Relaxed structures: P-6m2 WC(10-11) on Cmcm Pd3S(111)

6 cells of WC(10-11) on 2 of Pd3S(111), with [2-1-1-3] along [01-1]; the film is strained by +4.7% and +0.8% in the plane and −1.3% along its normal. The learned potential PET-MAD placed the film on the substrate, for up to three pairs of terminations. DFT then relaxed up to 6 Å on each side of the interface, with the rest of the substrate held and the rest of the film rigid, and the same atoms of each slab alone.

The interface (42 C, 48 Pd, 16 S and 42 W atoms), relaxed in r2SCAN+rVV10:
148
Lattice="-3.1518 7.6458 0 -9.1092 0 0 0 0 40.32" pbc="T T F"
S -10.201 4.148 7.138
S -5.647 4.148 7.138
Pd -7.815 5.181 7.097
Pd -3.26 5.181 7.097
Pd -9.315 2.021 7.426
Pd -4.761 2.021 7.426
S -11.733 7.491 7.494
S -7.179 7.491 7.494
Pd -9.467 7.429 8.1
Pd -4.913 7.429 8.1
Pd -7.112 3.032 8.724
Pd -2.558 3.032 8.724
Pd -9.432 4.725 9.252
Pd -4.878 4.725 9.252
Pd -11.718 6.495 9.579
Pd -7.164 6.495 9.579
Pd -9.475 2.107 10.201
Pd -4.921 2.107 10.201
S -7.252 1.81 10.698
S -2.697 1.81 10.698
Pd -9.47 7.38 10.968
Pd -4.915 7.38 10.968
S -8.473 5.327 11.224
S -3.919 5.327 11.224
Pd -10.798 4.969 11.733
Pd -6.244 4.969 11.733
Pd -8.612 0.65 12.384
Pd -4.058 0.65 12.384
Pd -6.304 2.317 12.74
Pd -1.749 2.317 12.74
Pd -8.55 3.983 13.097
Pd -3.995 3.983 13.097
Pd -9.528 7.34 13.774
Pd -4.974 7.34 13.774
S -11.84 6.974 14.306
S -7.285 6.974 14.306
Pd -10.858 4.912 14.525
Pd -6.304 4.912 14.525
S -9.877 2.849 14.745
S -5.322 2.849 14.745
Pd -7.621 2.454 15.326
Pd -3.06 2.512 15.324
Pd -8.595 5.764 15.938
Pd -4.114 5.876 15.957
Pd -10.892 7.461 16.301
Pd -6.401 7.52 16.349
Pd -0.862 1.486 16.685
Pd -5.286 1.751 16.767
Pd -10.86 4.73 17.285
Pd -6.346 4.656 17.399
S -8.643 4.365 17.826
S -6.426 0.322 18.029
S -4.012 4.836 18.006
Pd -7.828 2.26 18.23
S -2.274 0.626 18.268
Pd -3.252 2.674 18.311
Pd -8.391 5.954 19.539
Pd -2.485 6.028 19.612
Pd -5.378 6.144 19.575
Pd -0.675 0.811 20.009
Pd -10.119 3.723 20.04
Pd -3.886 0.682 20.107
Pd -6.835 0.57 20.183
Pd -6.447 3.75 20.151
W -2.299 2.146 21.843
W -8.348 2.212 21.829
W -9.934 5.952 21.827
W -6.941 5.952 21.82
W -3.882 5.989 21.801
W -5.338 2.132 21.889
C -0.749 0.585 22.13
C -5.416 4.385 22.065
C -2.289 4.354 22.073
C -6.835 0.583 22.23
C -3.82 0.559 22.178
C -8.425 4.368 22.176
W -8.35 0.025 23.64
W -2.276 0.011 23.634
W -3.847 3.849 23.613
W -5.311 0.006 23.669
W -9.922 3.844 23.664
W -6.896 3.853 23.667
C -3.884 6.02 23.94
C -8.385 2.226 23.966
C -5.343 2.214 23.985
C -2.31 2.213 23.956
C -9.966 6.024 23.966
C -6.922 6.029 23.964
W -6.858 1.695 25.52
W -3.819 1.692 25.511
W -0.786 1.689 25.512
W -8.436 5.517 25.521
W -5.391 5.514 25.508
W -2.366 5.517 25.509
C -8.356 0.07 25.823
C -5.317 0.069 25.838
C -2.281 0.067 25.821
C -9.931 3.89 25.831
C -6.891 3.893 25.832
C -3.856 3.89 25.811
W -8.404 3.369 27.366
W -5.368 3.369 27.366
W -2.331 3.369 27.366
W -9.98 7.191 27.366
W -6.944 7.191 27.366
W -3.907 7.191 27.366
C -6.862 1.742 27.684
C -3.826 1.742 27.684
C -0.789 1.742 27.684
C -8.438 5.565 27.684
C -5.402 5.565 27.684
C -2.365 5.565 27.684
W -8.372 1.224 29.234
W -5.335 1.224 29.234
W -2.299 1.224 29.234
W -9.948 5.047 29.234
W -6.911 5.047 29.234
W -3.875 5.047 29.234
C -8.405 3.427 29.54
C -5.369 3.427 29.54
C -2.332 3.427 29.54
C -9.981 7.25 29.54
C -6.944 7.25 29.54
C -3.908 7.25 29.54
W -9.914 2.902 31.118
W -6.878 2.902 31.118
W -3.841 2.902 31.118
W -11.49 6.725 31.118
W -8.454 6.725 31.118
W -5.417 6.725 31.118
C -8.37 1.267 31.409
C -5.334 1.267 31.409
C -2.298 1.267 31.409
C -9.946 5.09 31.409
C -6.91 5.09 31.409
C -3.873 5.09 31.409
W -6.844 0.691 32.938
W -3.808 0.691 32.938
W -0.772 0.691 32.938
W -8.42 4.514 32.938
W -5.384 4.514 32.938
W -2.348 4.514 32.938
C -9.911 3.004 33.224
C -6.874 3.004 33.224
C -3.838 3.004 33.224
C -11.486 6.827 33.224
C -8.45 6.827 33.224
C -5.414 6.827 33.224

The strained slab of P-6m2 WC(10-11) alone (42 C and 42 W atoms), relaxed in r2SCAN+rVV10:
84
Lattice="-3.1518 7.6458 0 -9.1092 0 0 0 0 25.6" pbc="T T F"
W -8.375 2.146 7.136
W -5.338 2.146 7.136
W -2.302 2.146 7.136
W -9.95 5.968 7.136
W -6.914 5.969 7.136
W -3.878 5.969 7.136
C -6.838 0.549 7.336
C -3.802 0.549 7.335
C -0.766 0.549 7.336
C -8.414 4.372 7.335
C -5.378 4.372 7.336
C -2.341 4.372 7.335
W -8.352 0.026 8.886
W -5.316 0.026 8.886
W -2.279 0.026 8.886
W -9.928 3.849 8.886
W -6.891 3.849 8.886
W -3.855 3.849 8.886
C -8.386 2.211 9.197
C -5.35 2.211 9.197
C -2.314 2.211 9.197
C -9.963 6.034 9.197
C -6.926 6.034 9.197
C -3.89 6.034 9.197
W -6.859 1.694 10.753
W -3.823 1.694 10.753
W -0.786 1.694 10.753
W -8.435 5.517 10.753
W -5.399 5.517 10.753
W -2.362 5.517 10.753
C -8.354 0.07 11.068
C -5.317 0.07 11.068
C -2.281 0.07 11.068
C -9.93 3.893 11.068
C -6.893 3.893 11.068
C -3.857 3.893 11.068
W -8.405 3.372 12.608
W -5.369 3.372 12.608
W -2.332 3.372 12.608
W -9.981 7.195 12.608
W -6.944 7.195 12.608
W -3.908 7.195 12.608
C -6.863 1.746 12.926
C -3.826 1.746 12.926
C -0.79 1.746 12.926
C -8.439 5.568 12.926
C -5.402 5.568 12.926
C -2.366 5.568 12.926
W -8.372 1.228 14.476
W -5.336 1.228 14.476
W -2.3 1.228 14.476
W -9.948 5.051 14.476
W -6.912 5.051 14.476
W -3.876 5.051 14.476
C -8.406 3.431 14.781
C -5.369 3.431 14.781
C -2.333 3.431 14.781
C -9.981 7.254 14.781
C -6.945 7.254 14.781
C -3.909 7.254 14.781
W -9.915 2.906 16.36
W -6.878 2.906 16.36
W -3.842 2.906 16.36
W -11.491 6.729 16.36
W -8.454 6.729 16.36
W -5.418 6.729 16.36
C -8.371 1.271 16.651
C -5.335 1.271 16.651
C -2.298 1.271 16.651
C -9.947 5.094 16.651
C -6.911 5.094 16.651
C -3.874 5.094 16.651
W -6.845 0.695 18.179
W -3.809 0.695 18.179
W -0.772 0.695 18.179
W -8.421 4.518 18.179
W -5.385 4.518 18.179
W -2.348 4.518 18.179
C -9.911 3.008 18.465
C -6.875 3.008 18.465
C -3.838 3.008 18.465
C -11.487 6.831 18.465
C -8.451 6.831 18.465
C -5.414 6.831 18.465

The interface (42 C, 48 Pd, 16 S and 42 W atoms), relaxed in r2SCAN+rVV10:
148
Lattice="-3.1518 7.6458 0 -9.1092 0 0 0 0 40.32" pbc="T T F"
Pd -9.51 5.11 7.201
Pd -4.956 5.11 7.201
Pd -7.236 3.79 7.64
Pd -2.682 3.79 7.64
Pd -11.689 6.645 7.665
Pd -7.134 6.645 7.665
Pd -9.527 2.229 8.196
Pd -4.972 2.229 8.196
S -7.312 1.733 8.615
S -2.758 1.733 8.615
Pd -9.39 7.412 8.954
Pd -4.836 7.412 8.954
S -8.388 5.33 9.134
S -3.834 5.33 9.134
Pd -10.713 5.079 9.833
Pd -6.159 5.079 9.833
Pd -8.565 0.669 10.386
Pd -4.01 0.669 10.386
Pd -6.29 2.302 10.697
Pd -1.736 2.302 10.697
Pd -8.518 3.978 11.055
Pd -3.963 3.978 11.055
Pd -9.509 7.337 11.782
Pd -4.954 7.337 11.782
S -11.84 6.974 12.288
S -7.285 6.974 12.288
Pd -10.858 4.912 12.508
Pd -6.304 4.912 12.508
S -9.877 2.849 12.727
S -5.322 2.849 12.727
Pd -7.634 2.483 13.26
Pd -3.079 2.483 13.26
Pd -8.612 5.84 13.936
Pd -4.058 5.84 13.936
Pd -10.858 7.507 14.293
Pd -6.304 7.507 14.293
Pd -5.398 1.527 14.649
Pd -0.843 1.527 14.649
Pd -10.907 4.817 15.305
Pd -6.396 4.892 15.323
S -4.158 4.44 15.737
S -8.67 4.558 15.96
Pd -3.143 2.422 16.093
Pd -7.764 2.467 16.102
S -6.735 0.419 16.276
S -2.118 0.404 16.252
Pd -7.661 7.643 16.845
Pd -9.018 0.101 16.947
Pd -5.487 3.213 17.376
Pd -10.044 3.304 17.59
Pd -9.979 6.209 17.63
Pd -3.329 5.029 17.74
Pd -7.517 5.003 17.916
Pd -5.38 6.881 18.196
Pd -3.467 1.574 18.966
Pd -7.888 2.424 19.148
S -5.715 1.889 19.29
S -1.314 2.148 19.636
Pd -0.162 0.133 19.792
S -2.923 5.551 19.917
S -6.319 5.658 19.864
Pd -9.144 7.351 19.872
Pd -4.576 3.857 19.986
Pd -9.328 4.622 19.962
W -9.131 2.343 21.708
W -6.177 2.27 21.677
W -3.034 2.264 21.712
W -7.713 6.078 21.741
W -4.638 6.117 21.689
W -10.684 6.089 21.765
C -6.075 0.059 22.044
C -3.007 0.109 22.045
C -9.108 0.071 22.05
C -4.627 3.806 22.095
C -10.662 3.897 22.119
C -7.648 3.894 22.069
W -7.607 0.597 23.537
W -4.541 0.596 23.515
W -1.522 0.588 23.532
W -6.133 4.398 23.533
W -3.106 4.397 23.54
W -9.164 4.413 23.573
C -4.638 6.051 23.84
C -9.139 2.233 23.862
C -6.101 2.221 23.864
C -3.056 2.227 23.854
C -10.727 6.061 23.89
C -7.652 6.063 23.875
W -7.623 2.733 25.412
W -4.593 2.731 25.409
W -1.552 2.734 25.412
W -9.199 6.568 25.412
W -6.16 6.559 25.403
W -3.132 6.558 25.407
C -7.592 0.539 25.723
C -4.551 0.538 25.717
C -1.515 0.541 25.719
C -9.163 4.367 25.732
C -6.126 4.359 25.718
C -3.098 4.36 25.719
W -9.115 1.06 27.261
W -6.079 1.06 27.261
W -3.042 1.06 27.261
W -10.691 4.883 27.261
W -7.654 4.883 27.261
W -4.618 4.883 27.261
C -7.62 2.687 27.579
C -4.584 2.687 27.579
C -1.548 2.687 27.579
C -9.197 6.509 27.579
C -6.16 6.509 27.579
C -3.124 6.509 27.579
W -9.148 3.204 29.13
W -6.111 3.204 29.13
W -3.075 3.204 29.13
W -10.723 7.027 29.13
W -7.687 7.027 29.13
W -4.651 7.027 29.13
C -9.114 1.001 29.435
C -6.078 1.001 29.435
C -3.041 1.001 29.435
C -10.69 4.824 29.435
C -7.654 4.824 29.435
C -4.617 4.824 29.435
W -7.605 1.526 31.013
W -4.569 1.526 31.013
W -1.532 1.526 31.013
W -9.181 5.349 31.013
W -6.145 5.349 31.013
W -3.108 5.349 31.013
C -9.149 3.161 31.304
C -6.112 3.161 31.304
C -3.076 3.161 31.304
C -10.725 6.984 31.304
C -7.688 6.984 31.304
C -4.652 6.984 31.304
W -7.638 3.737 32.833
W -4.602 3.737 32.833
W -1.565 3.737 32.833
W -9.214 7.56 32.833
W -6.178 7.56 32.833
W -3.142 7.56 32.833
C -7.609 1.424 33.119
C -4.572 1.424 33.119
C -1.536 1.424 33.119
C -9.185 5.247 33.119
C -6.148 5.247 33.119
C -3.112 5.247 33.119
